Relaxed structures from a DFT study of F on O's site in amorphous In-Ga-Zn oxide (In:Ga:Zn = 1:1:2)

They can include metastable forms and reference structures, such as a clean host or a free molecule. Learned potentials proposed many of the starting structures, and made any amorphous part.

A periodic cell (FGa18In18O89Zn36, charge +1), relaxed in r2SCAN:
162
Lattice="12.7258 0 0 0 12.7258 0 0 0 12.7258" pbc="T T T"
In 6.542 5.924 0.015
In 3.472 2.149 0.088
Zn 10.795 7.269 0.106
Ga 0.657 8.893 0.218
O 4.331 4.006 0.285
O 9.916 12.235 0.343
O 12.453 1.045 0.357
O 9.905 2.434 0.393
Zn 0.771 5.59 0.572
O 7.599 7.697 0.579
O 12.296 10.34 0.749
O 2.301 8.456 0.804
O 12.579 7.343 0.922
Ga 8.463 3.257 1.127
In 0.953 12.134 1.069
O 12.284 4.293 1.302
O 2.231 1.182 1.423
Zn 8.401 11.653 1.427
Zn 3.574 9.717 1.487
Zn 10.777 0.896 1.636
O 2.53 5.498 1.609
O 9.462 9.793 1.581
Zn 0.453 2.512 1.737
O 5.596 9.812 1.816
F 7.373 1.942 1.878
O 5.6 5.863 1.965
Ga 8.791 8.11 1.973
Ga 4.203 4.645 2.131
O 10.259 6.938 2.103
Zn 10.785 5.022 2.384
Zn 2.389 7.27 2.378
O 2.428 11.02 2.375
O 9.047 4.112 2.622
In 11.151 10.664 2.581
O 4.485 2.815 2.742
Zn 3.142 0.089 2.832
Zn 12.075 7.522 2.826
In 5.74 7.763 2.828
O 5.006 0.027 2.974
O 11.717 1.957 2.953
O 0.011 12.084 2.958
O 10.028 12.332 3.062
O 3.764 8.313 3.186
Ga 5.798 11.116 3.163
O 7.521 11.685 3.161
Zn 5.946 1.618 3.342
O 7.707 8.029 3.426
O 1.487 2.868 3.512
O 11.995 9.171 3.738
O 1.03 6.906 3.871
O 3.447 4.844 4.039
Ga 3.25 2.951 4.098
In 1.105 4.825 4.137
Zn 0.323 1.021 4.172
Ga 8.17 3.786 4.184
O 11.648 4.846 4.178
In 1.144 10.754 4.188
Zn 11.056 2.921 4.441
Ga 8.907 11.755 4.364
O 2.125 0.024 4.57
O 5.359 10.353 4.739
O 6.924 2.425 4.837
O 7.179 5.147 4.774
O 5.565 7.377 5.053
O 9.366 3.012 5.344
In 7.706 7.074 5.293
In 4.014 8.822 5.268
O 9.38 10.249 5.322
Zn 4.372 5.875 5.418
O 1.979 9.316 5.438
Zn 11.029 5.879 5.658
Ga 1.345 7.554 5.679
O 12.346 10.937 5.655
O 12.165 1.904 5.788
O 3.433 2.266 5.767
O 9.772 7.305 5.787
In 11.187 9.163 5.793
O 8.85 0.067 5.916
Ga 3.008 0.488 6.124
Ga 8.156 1.751 6.229
Zn 6.432 3.971 6.246
O 1.363 4.548 6.169
O 2.975 7.047 6.418
O 12.385 7.382 6.394
Zn 5.707 11.057 6.472
Zn 10.866 1.027 6.812
O 4.645 12.597 6.781
O 4.862 4.742 6.905
Zn 0.022 3.385 6.98
O 4.458 9.614 7.248
In 3.014 3.74 7.308
O 11.105 4.63 7.296
In 9.147 11.026 7.292
Zn 0.224 11.625 7.299
O 1.831 0.017 7.428
O 7.488 7.333 7.409
O 7.849 4.515 7.505
O 6.918 1.573 7.644
O 7.108 10.383 7.649
O 9.465 2.02 7.779
Zn 9.327 7.688 7.755
Zn 6.112 8.629 7.804
O 11.094 12.185 7.849
O 10.321 9.357 7.926
Ga 9.513 3.879 7.978
Zn 11.985 6.298 8.121
Ga 5.345 0.815 8.204
In 2.824 10.12 8.349
O 1.266 2.884 8.412
Zn 3.359 6.696 8.384
O 0.805 10.213 8.527
O 4.034 2.024 8.597
In 6.661 5.732 8.801
O 5.247 7.275 8.934
Zn 8.199 1.153 9.097
O 3.207 4.879 9.123
O 0.796 6.093 9.086
O 10.45 6.957 9.209
O 8.771 11.963 9.241
In 2.19 1.089 9.252
O 2.915 8.351 9.609
Zn 7.09 10.891 9.577
Ga 10.61 12.246 9.619
O 3.07 11.738 9.722
O 5.942 12.498 9.677
O 9.328 4.087 9.827
Zn 10.971 8.904 9.869
Zn 4.324 3.495 10.009
O 6.047 4.204 10.078
In 1.321 4.28 10.089
O 0.491 0.303 10.187
Ga 9.587 5.813 10.431
Zn 1.329 7.384 10.388
O 10.598 1.08 10.544
O 11.251 10.816 10.544
In 0.666 10.905 10.481
O 7.842 6.475 10.572
In 4.737 8.383 10.707
Zn 7.663 3.513 10.783
O 6.717 9.415 10.789
O 2.73 2.607 10.902
O 7.644 1.536 11.011
O 12.509 3.259 11.139
O 0.295 8.832 11.118
Ga 12.288 1.455 11.268
Ga 6.284 0.312 11.449
Zn 8.135 8.245 11.437
Ga 3.572 11.623 11.48
O 1.672 5.786 11.609
O 10.022 8.64 11.648
Zn 9.27 0.927 11.95
O 10.465 5.601 11.996
O 4.858 6.826 12.01
O 4.371 10.064 12.015
O 4.523 0.433 12.071
O 1.873 11.318 12.145
Zn 11.167 3.859 12.376
Zn 3.405 5.663 12.389
Zn 10.5 10.444 12.412
O 7.593 4.195 12.614
O 7.133 11.856 12.564
Zn 6.213 10.181 12.693

A periodic cell (FGa18In18O89Zn36, charge +1), relaxed in HSE06:
162
Lattice="12.7258 0 0 0 12.7258 0 0 0 12.7258" pbc="T T T"
In 3.459 2.134 0.058
In 6.543 5.931 0.081
Zn 10.802 7.267 0.096
Ga 0.669 8.9 0.224
O 4.321 3.97 0.315
O 9.912 12.233 0.333
O 12.463 1.038 0.361
O 9.896 2.443 0.388
Zn 0.779 5.6 0.571
O 7.619 7.678 0.582
O 12.305 10.346 0.747
O 2.299 8.469 0.835
O 12.584 7.353 0.918
Ga 8.458 3.258 1.127
In 0.965 12.14 1.073
O 12.278 4.303 1.292
O 2.245 1.183 1.414
Zn 8.409 11.642 1.429
Zn 3.566 9.711 1.545
Zn 10.782 0.888 1.629
O 2.544 5.508 1.592
O 9.466 9.785 1.586
Zn 0.433 2.522 1.742
O 5.587 9.815 1.829
F 7.356 1.954 1.865
O 5.574 5.872 1.987
Ga 8.794 8.108 1.979
Ga 4.186 4.634 2.141
O 10.258 6.937 2.09
Zn 10.774 5.019 2.38
Zn 2.39 7.261 2.39
O 2.418 11.035 2.384
O 9.034 4.102 2.625
In 11.158 10.658 2.563
Zn 3.146 0.096 2.835
O 4.481 2.833 2.795
Zn 12.07 7.531 2.817
In 5.736 7.763 2.859
O 5.009 0.022 3.009
O 11.706 1.952 2.955
O 0.008 12.078 2.951
O 10.028 12.309 3.048
O 3.772 8.303 3.199
Ga 5.805 11.115 3.177
O 7.528 11.674 3.171
Zn 5.934 1.627 3.349
O 7.701 8.009 3.423
O 1.472 2.884 3.511
O 11.965 9.174 3.734
O 1.016 6.892 3.867
O 3.402 4.859 4.031
Ga 3.225 2.971 4.118
Zn 0.315 1.028 4.175
Ga 8.164 3.782 4.191
In 1.078 4.824 4.158
O 11.636 4.847 4.174
In 1.139 10.776 4.19
Zn 11.051 2.921 4.446
Ga 8.917 11.756 4.362
O 2.116 0.028 4.574
O 5.361 10.34 4.744
O 6.926 2.43 4.841
O 7.194 5.151 4.783
O 5.561 7.381 5.062
O 9.356 3.011 5.346
In 7.705 7.071 5.292
In 4.01 8.825 5.273
O 9.387 10.264 5.333
Zn 4.34 5.887 5.405
O 1.983 9.31 5.377
Zn 11.02 5.876 5.662
Ga 1.337 7.573 5.657
O 12.369 10.909 5.669
O 12.143 1.899 5.792
O 3.395 2.266 5.771
O 9.77 7.311 5.766
In 11.182 9.169 5.783
O 8.87 0.079 5.908
Ga 2.989 0.492 6.133
Ga 8.145 1.751 6.225
O 1.343 4.536 6.172
Zn 6.425 4.003 6.261
O 2.96 7.067 6.41
O 12.385 7.393 6.383
Zn 5.683 11.055 6.478
Zn 10.825 1.009 6.791
O 4.622 12.593 6.788
O 4.808 4.718 6.853
Zn 0.009 3.367 6.99
In 2.987 3.736 7.302
O 11.092 4.631 7.294
O 4.445 9.603 7.251
In 9.14 11.025 7.291
Zn 0.234 11.612 7.314
O 1.804 0.059 7.43
O 7.499 7.337 7.393
O 7.844 4.527 7.516
O 6.908 1.549 7.628
O 7.103 10.39 7.647
Zn 9.34 7.688 7.732
O 9.446 2.023 7.779
Zn 6.12 8.626 7.787
O 11.098 12.183 7.844
O 10.313 9.367 7.91
Ga 9.504 3.875 7.976
Zn 12 6.298 8.106
Ga 5.334 0.81 8.202
O 1.262 2.889 8.422
Zn 3.403 6.688 8.369
In 2.857 10.095 8.41
O 0.85 10.222 8.549
O 4.028 2.015 8.592
In 6.716 5.758 8.837
O 5.28 7.271 8.936
Zn 8.176 1.136 9.089
O 3.194 4.878 9.1
O 0.763 6.077 9.129
In 2.186 1.098 9.245
O 10.462 6.967 9.188
O 8.781 11.956 9.232
O 2.953 8.322 9.62
Zn 7.089 10.891 9.576
Ga 10.616 12.243 9.606
O 3.098 11.742 9.715
O 5.962 12.513 9.677
O 9.326 4.098 9.819
Zn 10.949 8.912 9.851
Zn 4.331 3.506 9.964
O 6.06 4.205 10.045
In 1.323 4.278 10.092
O 0.52 0.298 10.206
Ga 9.618 5.819 10.41
Zn 1.348 7.372 10.399
O 10.621 1.061 10.545
O 7.885 6.489 10.544
O 11.264 10.815 10.528
In 0.668 10.905 10.492
In 4.767 8.359 10.716
Zn 7.659 3.529 10.796
O 6.723 9.411 10.792
O 2.74 2.609 10.89
O 7.645 1.542 11.009
O 12.526 3.243 11.142
O 0.34 8.844 11.13
Ga 12.303 1.444 11.272
Zn 8.14 8.238 11.442
Ga 6.289 0.319 11.453
Ga 3.574 11.62 11.475
O 1.694 5.767 11.611
O 10.029 8.648 11.64
Zn 9.284 0.937 11.94
O 10.488 5.605 11.972
O 4.889 6.792 11.995
O 4.371 10.055 11.979
O 4.526 0.43 12.062
O 1.876 11.336 12.144
Zn 11.177 3.86 12.361
Zn 3.424 5.641 12.397
Zn 10.517 10.45 12.401
O 7.587 4.216 12.63
O 7.121 11.861 12.572
Zn 6.184 10.202 12.693

A periodic cell (FGa18In18O89Zn36, charge -1), relaxed in r2SCAN:
162
Lattice="12.7258 0 0 0 12.7258 0 0 0 12.7258" pbc="T T T"
O 7.758 4.236 -0.001
In 3.579 2.119 0.088
In 6.585 5.875 0.079
Zn 10.843 7.246 0.112
Ga 0.697 8.915 0.202
O 4.057 4.145 0.314
O 9.923 12.192 0.33
O 12.44 1.01 0.378
O 9.773 2.385 0.504
Zn 0.782 5.561 0.612
O 7.611 7.681 0.607
O 2.326 8.435 0.828
O 12.306 10.322 0.777
O 12.617 7.359 0.938
In 0.989 12.136 1.064
O 12.264 4.244 1.275
O 2.231 1.195 1.399
Ga 8.162 2.997 1.352
Zn 8.419 11.625 1.415
Zn 3.596 9.711 1.5
O 9.494 9.786 1.602
Zn 10.762 0.955 1.652
Zn 0.522 2.509 1.741
O 5.61 9.854 1.82
O 5.479 5.937 1.932
O 2.232 5.398 2.001
Ga 8.833 8.1 1.974
Ga 4.079 4.707 2.13
O 10.284 6.914 2.098
Zn 6.198 1.8 2.442
Zn 10.752 4.948 2.368
Zn 2.346 7.303 2.414
O 2.503 11.058 2.38
O 4.48 2.839 2.607
O 9.052 4.067 2.646
In 11.188 10.685 2.593
O 5.134 0.17 2.717
Zn 3.242 0.144 2.797
Zn 12.081 7.511 2.845
In 5.776 7.808 2.807
O 11.791 1.963 2.965
O 0.072 12.087 2.971
Ga 5.805 11.239 3.111
O 10.069 12.36 3.066
O 3.78 8.317 3.185
O 7.576 11.621 3.168
O 7.74 8.038 3.424
O 1.601 2.813 3.568
O 11.989 9.172 3.752
O 1.038 6.979 3.946
In 1.233 4.848 4.021
Ga 3.401 2.909 4.102
O 3.61 4.801 4.109
O 11.743 4.867 4.134
Zn 0.427 1.084 4.173
Ga 8.145 3.752 4.198
In 1.212 10.798 4.205
Zn 11.085 2.948 4.421
Ga 8.947 11.788 4.369
O 2.237 0.035 4.569
O 5.237 10.545 4.694
O 7.179 5.176 4.755
O 6.916 2.493 4.993
O 5.617 7.462 5.059
In 4.046 8.877 5.235
O 9.416 3.032 5.345
In 7.766 7.062 5.279
O 9.411 10.277 5.333
Zn 4.473 5.922 5.433
O 2.017 9.36 5.5
Zn 11.112 5.886 5.614
O 12.384 10.966 5.643
Ga 1.381 7.568 5.719
O 12.199 1.913 5.786
O 3.508 2.286 5.806
O 9.836 7.304 5.769
In 11.227 9.189 5.804
O 8.913 0.105 5.92
O 1.404 4.582 6.115
Ga 3.045 0.519 6.16
Ga 8.149 1.779 6.245
Zn 6.409 3.978 6.235
O 3.025 7.073 6.433
O 12.424 7.414 6.447
Zn 5.712 11.09 6.462
Zn 10.854 1.04 6.765
Zn 0.064 3.413 6.927
O 4.611 12.567 6.895
O 4.89 4.812 6.976
O 4.502 9.598 7.226
In 3.024 3.79 7.305
O 11.127 4.646 7.278
In 9.155 11.045 7.3
Zn 0.242 11.67 7.291
O 1.8 0.113 7.429
O 7.547 7.35 7.387
O 7.859 4.53 7.497
O 6.96 1.467 7.69
Zn 9.38 7.692 7.737
O 7.102 10.437 7.661
O 9.488 2.042 7.779
Zn 6.179 8.645 7.764
O 10.341 9.377 7.916
O 11.121 12.219 7.857
Ga 9.528 3.897 7.968
Zn 11.998 6.29 8.114
Ga 5.371 0.802 8.277
In 2.799 9.995 8.272
O 1.287 2.919 8.404
Zn 3.466 6.666 8.366
O 0.781 10.164 8.447
O 4.059 2.036 8.614
In 6.731 5.719 8.837
O 5.329 7.285 8.908
Zn 8.267 1.18 9.12
O 0.767 6.033 9.129
O 3.224 4.895 9.183
O 10.482 6.977 9.206
O 8.798 11.95 9.241
In 2.21 1.115 9.27
O 2.95 8.281 9.59
Zn 7.075 10.99 9.617
Ga 10.624 12.241 9.626
O 2.94 11.57 9.704
O 9.32 4.106 9.818
O 5.878 12.531 9.795
Zn 10.992 8.889 9.881
Zn 4.37 3.486 10.004
In 1.3 4.242 10.132
O 6.087 4.218 10.147
O 0.549 0.306 10.24
Ga 9.63 5.813 10.432
Zn 1.33 7.357 10.369
In 0.696 10.883 10.407
O 11.284 10.802 10.527
O 10.618 1.055 10.576
O 7.902 6.511 10.559
In 4.82 8.383 10.661
O 6.761 9.466 10.807
O 7.713 1.51 10.948
O 2.756 2.612 10.907
Zn 7.681 3.482 10.929
O 0.309 8.808 11.1
O 12.469 3.249 11.185
Ga 12.296 1.441 11.301
Zn 8.146 8.254 11.47
Ga 3.487 11.465 11.454
Ga 6.171 0.479 11.587
O 1.672 5.791 11.648
O 10.045 8.633 11.668
O 10.583 5.6 11.945
O 4.97 6.784 11.909
Zn 9.252 0.914 11.981
O 4.362 9.953 12.011
O 4.312 0.234 12.051
Zn 3.488 5.662 12.051
O 1.805 11.124 12.175
Zn 11.038 3.788 12.444
Zn 10.54 10.431 12.419
F 5.788 2.089 12.595
O 7.073 11.959 12.638
Zn 6.178 10.283 12.672

A periodic cell (FGa18In18O89Zn36, charge -1), relaxed in HSE06:
162
Lattice="12.7258 0 0 0 12.7258 0 0 0 12.7258" pbc="T T T"
O 7.73 4.244 0.008
In 3.57 2.099 0.051
Zn 10.843 7.245 0.097
In 6.582 5.879 0.158
Ga 0.702 8.922 0.209
O 9.922 12.193 0.32
O 12.451 1.004 0.377
O 4.034 4.105 0.36
O 9.769 2.392 0.498
Zn 0.786 5.572 0.616
O 7.628 7.665 0.6
O 12.309 10.326 0.777
O 12.615 7.367 0.929
O 2.317 8.451 0.86
In 0.996 12.144 1.073
O 12.257 4.251 1.264
O 2.243 1.201 1.388
Ga 8.159 2.998 1.351
Zn 8.423 11.621 1.41
Zn 3.587 9.711 1.547
Zn 10.763 0.954 1.644
O 9.491 9.782 1.603
Zn 0.509 2.516 1.741
O 5.604 9.853 1.835
O 2.225 5.403 2.008
O 5.444 5.95 1.958
Ga 8.83 8.103 1.974
O 10.277 6.919 2.079
Ga 4.061 4.69 2.159
Zn 10.742 4.954 2.361
Zn 2.344 7.303 2.431
O 2.496 11.075 2.392
Zn 6.193 1.803 2.521
O 9.046 4.068 2.646
In 11.189 10.682 2.578
O 4.488 2.852 2.68
Zn 3.244 0.156 2.798
O 5.135 0.162 2.766
Zn 12.069 7.523 2.832
In 5.761 7.811 2.843
O 11.787 1.959 2.963
O 0.069 12.079 2.966
Ga 5.814 11.233 3.128
O 10.072 12.342 3.057
O 3.781 8.315 3.204
O 7.579 11.625 3.17
O 7.728 8.016 3.416
O 1.588 2.828 3.568
O 11.941 9.171 3.746
O 1.019 6.975 3.944
In 1.215 4.855 4.024
Ga 3.374 2.927 4.133
O 3.568 4.817 4.118
O 11.734 4.871 4.126
Zn 0.421 1.097 4.177
Ga 8.144 3.751 4.195
In 1.213 10.826 4.208
Zn 11.085 2.952 4.419
Ga 8.951 11.789 4.363
O 2.228 0.046 4.579
O 5.262 10.516 4.703
O 7.196 5.18 4.758
O 6.914 2.501 4.99
O 5.609 7.466 5.066
In 4.041 8.883 5.245
O 9.406 3.019 5.334
In 7.765 7.061 5.274
O 9.412 10.291 5.339
Zn 4.439 5.939 5.434
O 2.019 9.358 5.439
Zn 11.109 5.887 5.614
O 9.832 7.309 5.747
Ga 1.371 7.592 5.699
O 12.405 10.938 5.652
O 12.183 1.914 5.788
O 3.47 2.289 5.823
In 11.216 9.195 5.79
O 8.908 0.106 5.911
O 1.386 4.579 6.108
Ga 3.032 0.522 6.173
Ga 8.141 1.777 6.237
Zn 6.409 4.002 6.238
O 3.006 7.097 6.433
O 12.422 7.428 6.438
Zn 5.697 11.089 6.471
Zn 10.831 1.033 6.756
Zn 0.053 3.407 6.93
O 4.85 4.797 6.941
O 4.604 12.572 6.89
O 4.488 9.591 7.233
In 2.995 3.799 7.294
O 11.117 4.651 7.272
In 9.145 11.045 7.293
Zn 0.252 11.645 7.304
O 1.793 0.123 7.439
O 7.553 7.358 7.365
O 7.86 4.544 7.497
O 6.953 1.454 7.675
Zn 9.39 7.691 7.714
O 7.1 10.439 7.663
O 9.473 2.048 7.771
Zn 6.185 8.644 7.759
O 11.128 12.219 7.847
O 10.331 9.388 7.898
Ga 9.522 3.897 7.962
Zn 12.018 6.294 8.1
Ga 5.368 0.797 8.273
In 2.83 9.971 8.336
O 1.285 2.927 8.407
Zn 3.503 6.661 8.358
O 0.822 10.16 8.468
O 4.052 2.016 8.613
In 6.774 5.737 8.853
O 5.357 7.282 8.915
Zn 8.252 1.167 9.108
O 3.21 4.892 9.157
O 0.736 6.019 9.176
O 10.499 6.988 9.182
O 8.809 11.944 9.228
In 2.203 1.131 9.259
O 2.985 8.251 9.609
Zn 7.077 10.986 9.619
Ga 10.632 12.235 9.609
O 2.958 11.553 9.718
O 9.324 4.115 9.805
O 5.896 12.541 9.79
Zn 10.976 8.901 9.86
Zn 4.379 3.491 9.95
In 1.306 4.24 10.137
O 6.1 4.213 10.096
O 0.582 0.302 10.253
Ga 9.658 5.819 10.404
Zn 1.351 7.344 10.389
In 0.708 10.885 10.418
O 7.946 6.531 10.508
O 11.304 10.803 10.51
O 10.646 1.036 10.57
In 4.845 8.351 10.682
O 6.759 9.459 10.811
O 7.725 1.513 10.941
O 2.764 2.618 10.892
Zn 7.669 3.492 10.933
O 0.352 8.819 11.111
O 12.488 3.232 11.181
Ga 12.314 1.429 11.301
Zn 8.15 8.243 11.465
Ga 3.489 11.453 11.467
Ga 6.181 0.48 11.582
O 1.701 5.773 11.657
O 10.05 8.644 11.654
O 10.586 5.602 11.926
O 4.999 6.74 11.904
Zn 9.273 0.927 11.967
O 4.36 9.933 11.997
O 4.322 0.219 12.053
Zn 3.51 5.625 12.084
O 1.805 11.143 12.184
Zn 11.055 3.793 12.424
Zn 10.555 10.439 12.407
F 5.771 2.104 12.529
O 7.065 11.956 12.637
Zn 6.155 10.291 12.677

A periodic cell (Ga18In18O90Zn36), relaxed in r2SCAN:
162
Lattice="12.7258 0 0 0 12.7258 0 0 0 12.7258" pbc="T T T"
In 6.579 5.934 0.034
Zn 6.223 10.182 0
In 3.467 2.164 0.139
Zn 10.846 7.297 0.112
Ga 0.709 8.93 0.238
O 4.36 4.008 0.288
O 12.437 1.06 0.383
O 9.884 2.471 0.447
O 9.919 12.253 0.36
Zn 0.817 5.606 0.582
O 7.624 7.715 0.609
O 2.345 8.484 0.842
O 12.31 10.352 0.78
O 12.644 7.363 0.921
In 0.945 12.158 1.098
Ga 8.483 3.359 1.26
O 12.335 4.322 1.315
O 2.208 1.199 1.459
Zn 8.42 11.658 1.468
O 2.57 5.505 1.627
Zn 3.593 9.741 1.561
O 9.466 9.822 1.612
Zn 10.752 0.942 1.669
Zn 0.456 2.534 1.772
O 5.609 9.819 1.853
O 5.596 5.877 1.968
Ga 8.82 8.123 2.004
Ga 4.227 4.632 2.148
O 10.345 7.047 2.097
Zn 10.875 5.108 2.411
Zn 2.429 7.27 2.397
O 2.426 11.039 2.416
O 7.515 2.428 2.511
O 9.149 4.4 2.626
In 11.161 10.685 2.608
O 4.418 2.795 2.727
Zn 12.149 7.576 2.825
Zn 3.136 0.114 2.871
In 5.77 7.759 2.855
O 4.999 0.033 2.991
O 11.714 1.991 2.972
O 0.016 12.112 2.995
O 10.031 12.35 3.083
O 3.792 8.32 3.219
Ga 5.802 11.133 3.198
O 7.529 11.683 3.201
Zn 5.978 1.627 3.298
O 7.737 7.988 3.456
O 1.484 2.872 3.567
O 12.041 9.209 3.764
O 1.068 6.923 3.897
Ga 8.029 3.585 3.956
Ga 3.255 2.943 4.134
O 3.464 4.837 4.079
Zn 0.309 1.067 4.204
In 1.131 4.836 4.192
O 11.705 4.85 4.217
In 1.149 10.781 4.228
Zn 10.971 2.956 4.434
Ga 8.917 11.785 4.396
O 2.128 0.049 4.613
O 7.129 5.016 4.677
O 5.358 10.374 4.776
O 6.694 2.331 5.094
O 5.588 7.356 5.069
O 9.235 2.897 5.205
In 7.725 6.897 5.267
In 4.04 8.816 5.295
O 9.408 10.273 5.339
Zn 4.391 5.868 5.446
O 2.006 9.339 5.474
Zn 11.036 5.881 5.659
Ga 1.359 7.582 5.705
O 12.353 10.951 5.692
O 12.115 1.933 5.796
O 3.419 2.288 5.819
O 9.773 7.29 5.784
In 11.194 9.176 5.81
O 8.859 0.074 5.963
Ga 2.996 0.511 6.177
Zn 6.386 3.945 6.196
O 1.368 4.564 6.226
Ga 8.058 1.742 6.261
O 2.987 7.058 6.441
O 12.395 7.405 6.413
Zn 5.7 11.074 6.512
Zn 10.779 1.022 6.756
O 4.585 12.562 6.888
Zn 0.015 3.374 6.993
O 4.883 4.789 6.98
O 11.085 4.634 7.297
O 4.475 9.601 7.275
In 9.144 11.039 7.318
Zn 0.209 11.666 7.333
In 3.022 3.762 7.353
O 7.488 7.298 7.376
O 1.78 0.092 7.461
O 7.826 4.52 7.475
Zn 9.313 7.686 7.738
O 7.112 10.386 7.677
O 6.938 1.429 7.775
O 9.437 2.054 7.765
Zn 6.146 8.614 7.782
O 10.31 9.359 7.933
O 11.08 12.219 7.869
Ga 9.482 3.899 7.979
Zn 11.967 6.296 8.128
Ga 5.328 0.777 8.3
O 1.256 2.911 8.448
Zn 3.407 6.702 8.401
In 2.828 10.108 8.358
O 0.81 10.228 8.53
O 4.031 2.02 8.659
In 6.646 5.704 8.787
O 5.28 7.289 8.953
O 0.748 6.1 9.14
Zn 8.27 1.164 9.157
O 3.2 4.899 9.164
O 10.43 6.97 9.207
In 2.164 1.12 9.293
O 8.783 11.949 9.29
O 2.937 8.348 9.62
Zn 7.097 10.892 9.608
Ga 10.624 12.26 9.645
O 9.302 4.101 9.829
O 3.002 11.728 9.756
O 5.861 12.418 9.777
Zn 10.944 8.927 9.862
Zn 4.314 3.504 10.06
O 6.044 4.201 10.102
In 1.302 4.297 10.125
O 0.463 0.324 10.221
Ga 9.584 5.821 10.443
Zn 1.344 7.396 10.403
In 0.699 10.926 10.492
O 10.568 1.098 10.569
O 7.843 6.487 10.585
O 11.277 10.825 10.555
In 4.768 8.397 10.72
Zn 7.655 3.514 10.832
O 6.747 9.424 10.836
O 7.626 1.529 11.048
O 2.709 2.624 10.95
O 0.352 8.866 11.145
O 12.482 3.281 11.171
Ga 12.26 1.48 11.302
Ga 6.274 0.304 11.501
Zn 8.161 8.243 11.464
Ga 3.577 11.636 11.5
O 1.717 5.805 11.624
O 10.047 8.667 11.659
Zn 9.259 0.974 12.009
O 10.513 5.637 11.982
O 4.895 6.841 12.025
O 4.391 10.082 12.015
O 4.507 0.45 12.114
O 1.88 11.334 12.187
Zn 11.149 3.883 12.436
Zn 3.449 5.672 12.403
Zn 10.52 10.47 12.429
O 7.65 4.224 12.636
O 7.111 11.881 12.654
